Relaxed structures: amorphous SiO2/HfO2 with an oxide layer of 75% Ta and 25% Nd

Each slab has the added oxide between SiO2 below and HfO2 above. Learned potentials melted, quenched and relaxed it. DFT then relaxed only its middle, for up to 12 steps.

A slab (Hf24Nd2O114Si24Ta6), relaxed in r2SCAN:
170
Lattice="10.5 0 0 0 10.5 0 0 0 30" pbc="T T F"
O 4.682 3.587 5.428
O 3.889 1.062 5.512
O 7.399 4.626 5.54
O 5.248 6.187 5.505
O 4.439 8.883 5.602
O 0.279 1.008 5.944
O 2.062 2.992 5.864
Si 5.783 4.693 5.923
O 9.86 3.636 6.116
Si 3.622 2.554 6.151
O 8.658 9.953 6.2
O 9.553 6.292 6.274
Si 5.192 7.603 6.3
Si 4.602 10.347 6.309
Si 0.587 2.57 6.436
Si 8.778 4.847 6.44
O 6.201 0.14 6.477
O 6.732 8.081 6.577
O 0.325 8.695 6.711
Si 10.162 10.208 6.742
Si 7.301 9.563 6.979
Si 10.303 7.266 7.365
O 5.727 4.439 7.515
O 4.367 7.405 7.67
O 3.867 2.398 7.77
O 4.069 10.345 7.854
O 8.222 4.952 7.987
O 1.017 6.368 7.981
O 0.714 2.523 8.052
O 10.142 0.188 8.296
O 9.318 7.638 8.609
O 7.586 9.566 8.582
Si 6.739 4.906 8.673
Si 4.22 1.172 8.796
Si 10.347 1.604 9.063
Si 4.479 6.776 9.143
O 5.834 1.426 9.293
O 8.728 2.029 9.293
O 3.223 5.751 9.318
O 5.98 6.182 9.312
Si 1.609 5.976 9.456
Si 8.512 8.651 9.556
O 6.781 3.775 9.796
Si 7.193 2.233 9.896
O 3.253 1.057 10.064
O 0.922 4.709 10.201
O 4.319 7.91 10.286
O 1.37 7.274 10.448
O 0.569 1.408 10.457
O 9.507 9.506 10.564
O 7.557 7.916 10.651
O 9.001 5.212 11.389
O 6.411 10.127 11.44
O 7.347 1.947 11.523
Si 10.449 4.752 11.585
Si 3.459 0.84 11.658
Si 4.142 8.253 11.845
Si 6.976 8.693 11.933
Si 0.594 1.744 12.012
O 4.801 1.666 12.031
O 3.579 9.766 11.954
Si 1.382 7.217 12.068
Si 9.768 9.482 12.146
Si 6.265 1.018 12.274
O 0.139 3.23 12.333
O 2.164 1.526 12.435
O 0.843 5.791 12.575
O 2.948 7.382 12.564
O 5.622 8.021 12.553
O 0.446 8.471 12.61
O 10.146 0.522 12.734
O 8.339 9.061 12.901
O 3.189 4.123 13.727
O 6.499 0.687 13.862
O 3.802 0.873 14.12
O 4.798 6.297 14.533
Ta 3.114 2.561 14.694
Nd 8.734 0.796 15.012
O 1.245 2.31 15.074
Ta 3.058 5.665 15.068
O 1.578 6.689 15.085
O 7.843 2.924 15.185
Ta 5.075 0.249 15.428
O 7.562 7.339 15.478
O 5.223 8.885 15.503
O 4.934 2.644 15.554
Ta 5.815 7.082 15.96
Nd 9.851 7.427 15.951
O 2.664 3.977 16.182
O 9.948 9.736 16.317
Ta 6.594 3.139 16.437
O 6.653 0.772 16.482
O 3.641 0.514 16.581
O 10.355 4.837 16.631
O 6.542 5.045 16.616
Ta 0.774 3.218 16.746
O 9.865 1.9 16.836
O 3.771 6.257 16.769
O 5.823 7.341 17.897
Hf 10.369 0.295 18.114
O 1.609 1.827 18.061
O 7.471 2.555 18.058
O 8.938 7.223 18.141
O 4.949 1.86 18.406
O 1.416 6.884 18.362
O 1.608 9.718 18.362
O 1.415 4.285 18.47
O 5.045 9.809 18.515
O 8.467 10.119 18.537
Hf 3.309 0.479 18.62
O 4.975 4.662 18.637
Hf 3.119 5.615 18.586
Hf 6.652 0.596 18.711
O 8.543 4.702 18.698
Hf 6.785 5.675 18.737
Hf 10.28 5.733 18.897
O 10.082 1.898 19.633
O 3.499 7.13 19.802
Hf 8.416 3.072 19.936
Hf 1.548 8.34 19.888
Hf 5.163 8.348 19.883
Hf 8.605 8.445 19.871
Hf 1.43 2.893 19.993
Hf 4.947 3.101 19.976
O 6.901 7.143 20.125
O 3.158 1.831 20.173
O 10.352 9.652 20.239
O 6.761 1.846 20.31
O 10.268 7.142 20.32
O 3.145 4.374 20.359
O 6.708 4.397 20.412
O 3.272 9.607 20.356
O 6.789 9.66 20.372
O 10.308 4.337 20.452
O 1.511 3.246 22.046
O 5.01 3.246 22.045
O 8.505 3.248 22.048
O 1.521 8.496 22.042
O 5.022 8.496 22.046
O 8.516 8.498 22.042
O 1.513 0.526 22.235
O 5.015 0.524 22.242
O 8.514 0.528 22.239
O 1.515 5.775 22.239
O 5.017 5.775 22.242
O 8.516 5.776 22.241
Hf 3.265 4.662 22.526
Hf 6.764 4.661 22.53
Hf 10.264 4.662 22.528
Hf 3.264 9.912 22.525
Hf 6.765 9.911 22.529
Hf 10.264 9.913 22.521
Hf 1.511 1.997 23.629
Hf 5.011 1.999 23.631
Hf 8.511 1.998 23.632
Hf 1.518 7.25 23.627
Hf 5.019 7.249 23.632
Hf 8.518 7.249 23.629
O 3.26 3.296 24.003
O 6.754 3.293 24.006
O 10.256 3.293 24.002
O 3.269 8.547 24.003
O 6.77 8.545 24.005
O 10.267 8.545 23.994
O 3.259 0.854 24.051
O 6.763 0.851 24.056
O 10.263 0.85 24.052
O 3.266 6.105 24.051
O 6.769 6.101 24.057
O 10.268 6.103 24.056

A slab (Hf24Nd2O114Si24Ta6), relaxed in r2SCAN:
170
Lattice="10.5 0 0 0 10.5 0 0 0 30" pbc="T T F"
O 6.951 3.549 5.386
O 6.337 0.711 5.455
O 8.089 6.135 5.711
O 4.456 2.57 5.756
O 9.718 8.455 5.768
Si 6.037 2.273 5.897
O 7.079 8.586 5.938
O 1.895 8.942 5.92
O 0.237 0.528 6.063
Si 8.378 7.651 6.303
O 2.039 2.406 6.393
Si 7.242 4.876 6.358
O 3.613 6.975 6.447
Si 0.393 9.435 6.362
O 4.548 9.423 6.427
Si 6.135 9.835 6.377
O 5.799 5.492 6.752
Si 3.227 8.515 6.775
O 9.952 2.892 6.884
Si 0.662 1.818 6.969
Si 3.451 2.865 7.012
O 3.433 4.455 7.294
Si 4.321 5.8 7.318
O 6.229 2.314 7.495
O 8.01 4.345 7.702
O 8.595 7.397 7.891
O 6.647 10.227 7.874
O 0.296 9.447 7.975
Si 8.977 3.139 8.166
O 2.76 8.645 8.349
O 3.767 2.085 8.429
Si 6.831 1.205 8.495
O 0.946 1.65 8.579
O 8.358 1.677 8.597
O 4.397 6.359 8.814
Si 1.286 8.733 9.036
O 0.512 7.299 9.213
O 6.56 7.564 9.432
O 9.856 3.443 9.506
Si 8.163 7.489 9.461
O 5.922 1.204 9.821
Si 4.475 1.948 9.868
Si 0.514 2.382 9.942
Si 5.18 7.01 10.072
O 8.984 6.357 10.323
O 4.843 3.418 10.388
O 1.217 9.573 10.408
O 8.488 8.772 10.474
O 1.838 3.022 10.643
Si 0.095 6.618 10.633
O 0.854 5.222 10.663
O 3.544 1.109 10.876
O 10.468 1.307 11.041
O 5.778 5.81 11.009
O 4.239 7.933 10.966
Si 1.893 4.39 11.517
Si 4.915 4.561 11.485
O 3.369 5.102 11.645
Si 0.468 10.381 11.602
O 0.678 7.415 11.906
Si 8.403 8.82 12.094
Si 3.219 0.842 12.425
O 9.694 9.782 12.445
O 1.781 0.018 12.601
O 6.983 9.492 12.608
Nd 2.777 7.956 12.689
O 5.644 4.024 12.829
O 4.303 10.196 12.83
O 1.479 4.194 13.041
O 8.483 7.397 12.965
O 3.254 2.124 13.38
Si 5.601 9.512 13.54
O 4.945 8.138 14.074
O 8.95 4.766 14.31
Si 5.517 4.529 14.358
O 8.417 1.552 14.518
Ta 2.382 3.41 14.612
O 3.919 4.722 14.624
O 6.37 5.909 14.644
O 0.657 2.285 14.674
Ta 8.243 6.598 14.681
O 6.042 10.396 14.843
Ta 9.492 3.026 14.926
O 2.018 8.283 14.979
O 7.585 8.409 15.084
Ta 8.02 10.308 15.291
O 6.103 3.414 15.379
O 9.98 6.931 15.538
O 9.808 9.665 15.534
O 1.293 4.642 15.57
O 3.153 2.58 16.207
Ta 0.678 8.456 16.186
Nd 5.622 7.853 16.307
O 9.331 3.383 16.73
O 7.733 6.585 16.768
Hf 5.04 2.783 16.917
Hf 0.161 5.406 16.907
O 7.543 0.024 16.994
O 1.385 9.589 17.528
O 0.907 7.106 17.645
O 4.394 4.247 18.044
O 4.235 8.832 18.06
O 6.479 2.118 18.198
O 4.074 1.465 18.349
O 1.366 4.562 18.343
O 9.273 8.362 18.401
O 9.328 5.136 18.454
O 6.754 8.314 18.486
O 1.546 1.503 18.649
O 6.891 4.98 18.619
O 9.041 1.389 18.668
Hf 8.17 3.276 18.741
Ta 8.005 6.698 18.743
Hf 2.91 10.29 18.698
Hf 2.715 3.143 18.841
Hf 8.203 10.038 18.882
O 4.357 6.619 19.887
Hf 0.303 8.281 19.919
Hf 5.259 8.385 19.911
Hf 0.09 1.449 20.012
Hf 5.45 1.506 20.001
Hf 5.358 4.934 19.956
Hf 0.274 5.03 20.051
O 9.592 3.274 20.187
O 9.437 6.715 20.211
O 4.335 10.229 20.245
O 4.236 3.178 20.304
O 1.704 9.864 20.279
O 9.698 10.069 20.256
O 6.852 10.302 20.323
O 6.894 3.102 20.448
O 1.486 6.673 20.45
O 6.848 6.723 20.4
O 1.577 3.257 20.502
O 0.444 1.416 22.081
O 5.692 1.417 22.088
O 0.444 4.917 22.082
O 5.693 4.916 22.088
O 0.444 8.416 22.083
O 5.694 8.415 22.087
O 2.971 1.411 22.283
O 8.219 1.412 22.283
O 2.971 4.912 22.281
O 8.22 4.912 22.282
O 2.972 8.412 22.279
O 8.222 8.411 22.283
Hf 1.858 3.161 22.566
Hf 7.107 3.162 22.572
Hf 1.858 6.661 22.565
Hf 7.107 6.662 22.572
Hf 1.859 10.161 22.567
Hf 7.108 10.16 22.572
Hf 4.444 1.41 23.672
Hf 9.696 1.411 23.667
Hf 4.443 4.911 23.672
Hf 9.695 4.911 23.668
Hf 4.443 8.41 23.671
Hf 9.696 8.41 23.669
O 0.491 3.163 24.038
O 5.739 3.163 24.046
O 0.491 6.664 24.04
O 5.739 6.664 24.046
O 0.491 10.165 24.039
O 5.739 10.163 24.044
O 3.298 3.162 24.094
O 8.551 3.162 24.094
O 3.298 6.661 24.093
O 8.55 6.66 24.096
O 3.299 10.161 24.094
O 8.551 10.161 24.095

A slab (Hf24Nd2O114Si24Ta6), relaxed in r2SCAN:
170
Lattice="10.5 0 0 0 10.5 0 0 0 30" pbc="T T F"
O 7.549 8.555 5.348
O 9.002 6.321 5.53
O 10.416 8.448 5.485
O 5.518 10.246 5.693
O 6.22 2.295 5.88
Si 8.935 7.883 5.889
O 3.552 1.296 5.99
O 8.865 1.651 6.073
O 2.024 6.709 6.142
O 2.268 9.375 6.101
O 0.997 1.225 6.218
O 8.237 4.099 6.34
O 0.493 4.634 6.288
Si 5.123 1.172 6.37
Si 1.264 8.144 6.389
Si 6.49 9.203 6.427
Si 2.34 0.419 6.624
Si 7.66 2.62 6.592
Si 9.44 5.14 6.558
Si 10.136 1.412 7.043
Si 1.809 5.321 7.008
O 3.163 4.462 7.311
O 5.609 8.139 7.283
O 8.773 8.165 7.498
O 7.305 10.165 7.475
O 9.89 0.076 7.921
O 0.75 8.021 7.938
O 5.156 1.197 8.008
O 9.471 5.821 8.036
O 10.246 2.674 8.072
O 2.434 0.303 8.234
O 7.465 2.416 8.196
Si 8.641 9.618 8.2
O 1.423 5.681 8.561
O 5.323 3.706 8.708
Si 4.047 4.688 8.703
O 4.529 6.225 8.714
Si 0.167 6.698 8.734
Si 5.025 7.752 8.759
Si 6.013 2.256 8.905
O 3.753 8.69 9.175
Si 2.843 9.977 9.596
Si 10.414 2.471 9.747
O 6.117 8.208 9.838
O 8.426 9.441 9.758
O 1.484 2.678 10.11
O 10.09 7.097 10.143
O 3.446 4.376 10.158
O 1.428 9.622 10.342
O 10.051 1.016 10.448
O 6.344 1.8 10.39
O 9.579 3.693 10.497
Si 7.237 8.921 10.707
O 3.624 0.316 10.757
Si 2.26 3.777 11.028
O 1.208 5.012 11.258
Si 0.251 10.245 11.27
Si 9.395 7.431 11.566
O 7.771 7.663 11.59
Si 10.22 4.608 11.697
O 7.041 10.137 11.755
Si 6.635 1.253 11.883
O 9.976 8.91 11.865
Si 4.114 0.015 12.314
O 9.512 5.956 12.271
O 4.636 9.008 12.447
O 2.623 3.261 12.509
O 5.223 1.175 12.625
O 0.651 0.386 12.704
O 7.743 2.097 12.67
O 10.38 3.634 13.014
O 3.043 0.321 13.492
O 2.18 5.867 13.755
Nd 6.22 8.335 13.879
Si 1.575 10.379 13.951
Hf 8.786 2.911 14.161
Hf 1.724 3.929 14.161
O 8.539 7.882 14.175
O 1.607 8.767 14.258
O 7.547 4.116 14.964
O 5.735 10.166 15.047
Ta 2.078 7.107 15.092
O 1.077 0.642 15.29
O 8.862 1.373 15.3
O 0.009 4.002 15.525
O 2.546 2.96 15.612
O 3.911 7.521 15.595
O 0.205 6.976 15.762
Ta 8.732 7.51 15.941
O 6.791 7.247 15.983
O 5.568 2.17 16.243
O 2.111 5.658 16.435
Ta 5.275 0.333 16.673
Hf 6.588 3.73 16.665
O 5.268 5.22 16.736
O 8.843 9.176 16.72
Hf 1.813 1.596 16.833
O 3.402 0.511 16.973
Ta 0.345 5.197 17.044
Hf 8.855 0.748 17.117
Ta 5.083 7.029 17.112
O 9.003 5.859 17.174
O 5.448 8.965 17.366
O 8.229 2.787 17.6
O 6.976 0.412 17.75
O 0.166 0.788 17.923
O 1.062 3.63 18.189
O 0.658 6.514 18.57
O 3.785 6.93 18.566
O 6.091 3.562 18.711
O 6.414 7.163 18.754
Hf 6.75 9.263 19.032
O 5.05 10.477 19.299
Ta 7.799 2.808 19.541
O 8.753 9.045 19.51
O 1.908 10.312 19.479
O 8.814 1.223 19.652
O 8.671 4.333 19.982
Hf 2.009 6.886 20.007
Hf 10.472 10.437 19.961
O 3.284 2.261 20.099
Hf 1.602 3.46 20.139
Nd 9.254 6.712 20.104
O 3.28 5.02 20.228
Hf 4.837 3.543 20.296
Hf 5.023 6.939 20.297
Hf 3.556 10.361 20.463
O 3.407 8.315 20.648
O 0.65 8.347 20.678
O 0.729 1.766 20.78
O 6.316 2.141 20.755
O 5.935 5.236 20.838
O 0.832 5.301 20.798
O 6.134 8.558 20.833
O 4.73 3.438 22.428
O 9.982 3.442 22.418
O 4.731 6.935 22.427
O 9.982 6.934 22.418
O 4.735 10.435 22.426
O 9.985 10.434 22.418
O 2.01 3.43 22.62
O 7.256 3.434 22.623
O 2.01 6.93 22.622
O 7.258 6.933 22.623
O 2.012 10.431 22.617
O 7.259 10.433 22.619
Hf 0.9 1.679 22.902
Hf 6.147 1.682 22.912
Hf 0.896 5.18 22.905
Hf 6.144 5.184 22.913
Hf 0.899 8.679 22.902
Hf 6.148 8.683 22.911
Hf 3.48 3.429 24.012
Hf 8.734 3.433 24.005
Hf 3.482 6.929 24.012
Hf 8.735 6.931 24.006
Hf 3.482 10.429 24.009
Hf 8.736 10.431 24.003
O 2.335 1.678 24.433
O 4.777 1.683 24.383
O 7.59 1.682 24.433
O 10.029 1.685 24.372
O 2.334 5.178 24.435
O 4.775 5.184 24.386
O 7.588 5.183 24.436
O 10.028 5.185 24.379
O 2.335 8.681 24.433
O 4.777 8.682 24.383
O 7.589 8.684 24.434
O 10.03 8.681 24.374

A slab (Hf24Nd2O114Si24Ta6), relaxed in r2SCAN:
170
Lattice="10.5 0 0 0 10.5 0 0 0 30" pbc="T T F"
O 5.884 4.93 5.397
O 6.747 2.186 5.483
O 7.482 9.965 5.549
O 4.007 6.961 5.681
O 6.456 7.503 5.695
O 4.28 2.982 5.846
O 2.08 8.963 5.889
O 2.395 1.121 5.965
O 1.711 3.65 6.049
O 1.597 6.34 6.018
Si 5.82 3.424 6.053
Si 5.43 6.338 6.124
Si 7.099 0.85 6.349
Si 2.645 7.499 6.371
O 8.898 7.745 6.408
Si 7.484 8.54 6.361
Si 2.865 2.581 6.486
O 9.919 5.189 6.468
Si 1.023 4.974 6.66
Si 1.762 10.338 6.72
O 0.201 0.15 7.049
O 5.765 0.5 7.249
Si 9.241 6.435 7.298
O 8.332 1.097 7.369
O 6.34 3.605 7.594
O 5.428 6.012 7.74
O 7.07 8.876 7.909
O 7.943 5.783 7.989
O 2.886 7.628 7.975
O 3.097 2.569 8.085
Si 9.657 0.679 8.18
O 2.472 10.2 8.164
O 1.308 4.886 8.262
Si 6.574 5.019 8.376
O 10.321 6.966 8.419
Si 6.027 9.979 8.5
Si 3.154 8.936 8.897
O 10.076 2.051 8.974
O 4.735 9.194 9.027
Si 0.413 5.682 9.373
O 9.509 10.252 9.509
Si 3.171 2.991 9.661
O 6.639 0.1 9.854
O 6.48 4.887 9.947
O 3.882 4.432 10.093
O 10.04 4.432 10.061
Si 0.074 2.882 10.224
O 1.691 2.924 10.335
O 2.426 8.736 10.293
O 4.13 1.867 10.37
O 1.175 6.292 10.639
Si 5.233 4.824 10.978
Si 9.69 0.226 11.086
O 9.914 1.878 11.381
Si 6.718 10.248 11.438
O 0.451 9.916 11.648
Si 1.923 9.22 11.745
Si 4.786 2.082 11.842
O 5.269 6.249 11.791
O 8.288 10.376 11.833
O 5.548 3.533 11.901
O 6.075 8.833 11.913
O 7.919 6.932 11.986
O 5.969 0.998 12.189
Si 1.212 6.311 12.248
Si 6.404 7.297 12.402
O 1.717 7.802 12.633
O 3.013 9.966 12.575
O 2.153 5.162 12.933
O 3.644 2.164 12.956
O 10.351 5.969 13.053
O 7.942 4.687 13.622
Ta 8.566 6.389 13.783
Nd 8.107 2.469 13.955
O 6.624 7.168 14.054
O 10.326 3.461 14.323
O 9.341 8.23 14.275
O 9.27 0.6 14.378
Ta 1.256 4.496 14.526
Nd 3.122 8.783 14.568
Ta 3.98 1.947 14.836
O 5.691 2.726 14.757
O 4.269 0.182 14.895
O 2.494 3.286 15.182
O 4.298 6.857 15.227
O 1.215 9.785 15.205
Ta 9.918 9.685 15.324
O 1.037 6.005 15.758
O 8.943 5.967 15.766
O 6.357 5.111 16.242
O 7.795 2.304 16.311
Ta 5.762 6.892 16.268
Si 10.206 6.585 16.544
Hf 6.044 3.254 16.731
O 6.899 8.384 16.748
O 4.245 2.062 16.811
O 9.893 8.162 16.822
O 3.648 8.683 16.922
O 9.401 0.029 17.149
Hf 8.665 1.7 18.077
O 10.352 6.12 18.113
O 5.034 6.54 18.081
Hf 8.325 8.845 18.16
O 9.855 3.445 18.311
O 4.779 3.75 18.394
O 2.046 0 18.49
O 7.351 0.143 18.528
O 7.295 3.423 18.485
O 4.531 0.029 18.615
O 2.211 3.534 18.551
Ta 3.309 8.935 18.646
Hf 3.396 1.77 18.695
O 7.764 6.863 18.657
O 2.373 7.047 18.65
Hf 8.68 5.049 18.881
Hf 3.436 5.263 18.911
O 10.047 8.706 19.548
O 10.001 1.444 19.707
Hf 0.696 3.383 19.901
Hf 0.742 6.942 19.912
Hf 6.092 6.957 19.931
O 4.725 8.491 19.924
Hf 6 0.042 20.012
Hf 0.686 10.388 20.008
Hf 5.961 3.47 20.076
O 4.693 1.864 20.2
O 10.001 5.158 20.343
O 7.225 8.768 20.337
O 1.972 1.72 20.426
O 2.002 5.213 20.426
O 4.747 5.324 20.377
O 7.198 1.756 20.5
O 7.291 5.141 20.451
O 1.976 8.722 20.451
O 0.847 3.465 22.11
O 6.098 3.464 22.104
O 0.85 6.963 22.1
O 6.101 6.965 22.098
O 0.851 10.477 22.1
O 6.103 10.475 22.102
O 3.372 3.463 22.304
O 8.623 3.468 22.307
O 3.372 6.961 22.288
O 8.623 6.969 22.295
O 3.376 10.468 22.291
O 8.626 10.471 22.298
Hf 2.256 1.715 22.59
Hf 7.508 1.718 22.592
Hf 2.256 5.212 22.589
Hf 7.508 5.217 22.587
Hf 2.26 8.715 22.577
Hf 7.511 8.719 22.585
Hf 4.843 3.462 23.687
Hf 10.092 3.467 23.693
Hf 4.841 6.962 23.677
Hf 10.092 6.968 23.682
Hf 4.842 10.464 23.681
Hf 10.095 10.468 23.685
O 0.883 8.719 24.044
O 6.131 8.716 24.049
O 0.884 1.714 24.064
O 3.692 1.71 24.116
O 6.132 1.716 24.061
O 8.944 1.717 24.121
O 0.882 5.219 24.061
O 3.693 5.217 24.113
O 6.131 5.216 24.053
O 8.942 5.223 24.115
O 3.693 8.712 24.102
O 8.945 8.718 24.113

A slab (Hf24Nd2O114Si24Ta6), relaxed in r2SCAN:
170
Lattice="10.5 0 0 0 10.5 0 0 0 30" pbc="T T F"
O 0.84 8.941 5.336
O 9.098 7.178 5.579
O 3.725 9.862 5.599
O 5.346 7.885 5.655
O 8.989 4.465 5.841
O 6.382 10.398 5.79
O 1.665 0.791 5.903
O 8.192 1.866 5.996
O 4.191 5.452 6.032
Si 2.143 9.735 6.04
O 2.261 3.598 6.067
O 6.791 5.821 6.056
Si 9.937 8.491 6.115
Si 5.168 9.394 6.223
O 8.937 9.77 6.205
Si 8.383 5.905 6.325
Si 7.77 0.373 6.504
Si 5.375 6.476 6.454
Si 1.586 2.216 6.665
Si 9.028 3.075 6.693
O 0.037 2.566 6.871
Si 2.922 4.879 6.859
O 1.899 6.135 7.098
O 2.336 8.826 7.401
O 10.449 7.977 7.57
Si 1.474 7.513 7.878
O 5.347 9.317 7.852
O 8.534 5.994 7.95
O 7.542 0.557 8.099
O 2.355 1.893 8.052
O 5.153 6.781 8.051
O 8.458 3.424 8.191
O 3.437 4.273 8.29
Si 5.214 8.133 8.966
Si 2.932 2.97 9.105
Si 8.52 4.809 9.061
Si 8.252 0.841 9.522
O 1.597 7.271 9.461
O 9.84 1.175 9.611
O 4.119 1.996 9.758
O 6.544 7.952 9.877
O 7.241 4.909 10.034
O 9.849 4.973 9.951
O 4.008 8.284 10.034
O 8.292 9.83 10.121
O 2.186 3.625 10.393
O 0.686 9.54 10.4
O 7.472 1.867 10.509
O 5.774 10.314 10.509
Si 1.089 8.027 10.796
Si 6.969 9.22 10.761
Si 0.081 0.472 10.905
Si 4.627 0.946 10.878
O 1.106 1.614 11.403
O 3.453 10.466 11.424
Si 10.023 5.488 11.486
O 0.073 7.01 11.515
Si 3.684 8.857 11.528
Si 7.154 5.089 11.645
Si 1.472 3.137 11.77
Si 6.897 2.12 12.038
O 5.957 6.079 12.029
O 2.24 8.21 11.955
O 5.297 1.799 12.065
O 9.726 0.17 12.212
O 0.399 4.301 12.156
O 8.583 5.651 12.205
O 7.357 8.884 12.295
O 7.021 3.672 12.363
O 4.673 8.404 12.704
O 7.638 1.243 13.134
O 2.306 3.002 13.17
Ta 8.412 9.969 13.469
Ta 5.494 6.91 13.705
O 9.854 9.088 14.276
O 5.646 5.043 14.413
O 2.778 0.38 14.527
O 6.985 7.408 14.576
Ta 2.621 2.141 14.841
O 0.213 6.313 14.788
Nd 1.515 8.826 14.776
O 3.963 6.773 14.907
O 7.471 10.086 15.091
O 4.156 2.983 15.487
Ta 4.309 4.952 15.709
Nd 8.607 6.246 15.74
O 2.331 4.869 15.822
O 8.2 4.081 16.058
Si 1.119 5.919 16.056
O 1.335 2.067 16.215
O 1.627 7.386 16.607
O 1.09 9.867 16.844
O 9.452 0.863 16.905
Hf 7.973 9.908 16.947
Hf 8.356 2.589 17.217
O 0.092 5.327 17.201
O 9.279 8.209 17.175
O 5.137 5.221 17.318
O 6.432 8.556 17.333
O 6.851 1.186 17.382
Ta 0.885 1.076 17.845
Hf 0.472 8.307 18.166
O 2.52 0.489 18.593
O 10.005 2.74 18.55
O 2.032 3.101 18.771
O 7.419 3.296 18.886
O 7.239 6.475 18.889
O 4.902 2.954 18.973
Hf 0.735 4.572 18.999
O 1.541 6.528 19.032
Ta 6.151 8.303 19.126
O 7.638 9.984 19.124
O 0.067 10.151 19.086
Hf 5.86 4.775 19.21
Hf 5.947 1.245 19.305
O 4.67 7.165 19.436
O 4.989 9.832 19.439
O 9.773 7.969 20.032
O 9.656 4.827 20.242
Hf 3.283 3.01 20.381
Hf 2.989 6.535 20.421
Hf 3.105 10.339 20.414
Hf 8.679 2.945 20.501
O 4.309 4.867 20.466
Hf 8.463 6.482 20.479
Hf 9.067 9.955 20.502
O 4.437 1.335 20.745
O 9.649 1.306 20.826
O 2.293 8.439 20.825
O 7.106 1.546 20.876
O 1.852 4.754 20.87
O 7.122 4.839 20.938
O 7.192 8.211 20.887
O 1.946 1.388 20.988
O 3.097 3.089 22.562
O 8.345 3.1 22.554
O 3.099 6.595 22.561
O 8.349 6.586 22.554
O 3.095 10.091 22.562
O 8.343 10.088 22.553
O 0.571 3.094 22.748
O 5.819 3.094 22.749
O 5.822 6.592 22.747
O 0.569 10.094 22.748
O 5.818 10.094 22.749
O 0.574 6.594 22.753
Hf 1.688 1.343 23.044
Hf 6.935 1.343 23.037
Hf 1.691 4.843 23.044
Hf 6.942 4.843 23.039
Hf 1.69 8.344 23.046
Hf 6.938 8.343 23.036
Hf 4.356 3.091 24.144
Hf 9.603 3.092 24.138
Hf 4.359 6.591 24.142
Hf 9.603 6.59 24.14
Hf 4.353 10.091 24.145
Hf 9.602 10.091 24.137
O 3.062 1.341 24.516
O 8.312 1.344 24.502
O 3.067 4.844 24.514
O 8.315 4.845 24.515
O 3.065 8.344 24.518
O 8.313 8.34 24.506
O 0.252 1.342 24.566
O 5.505 1.343 24.569
O 0.256 4.841 24.568
O 5.509 4.842 24.567
O 0.254 8.344 24.57
O 5.507 8.341 24.566
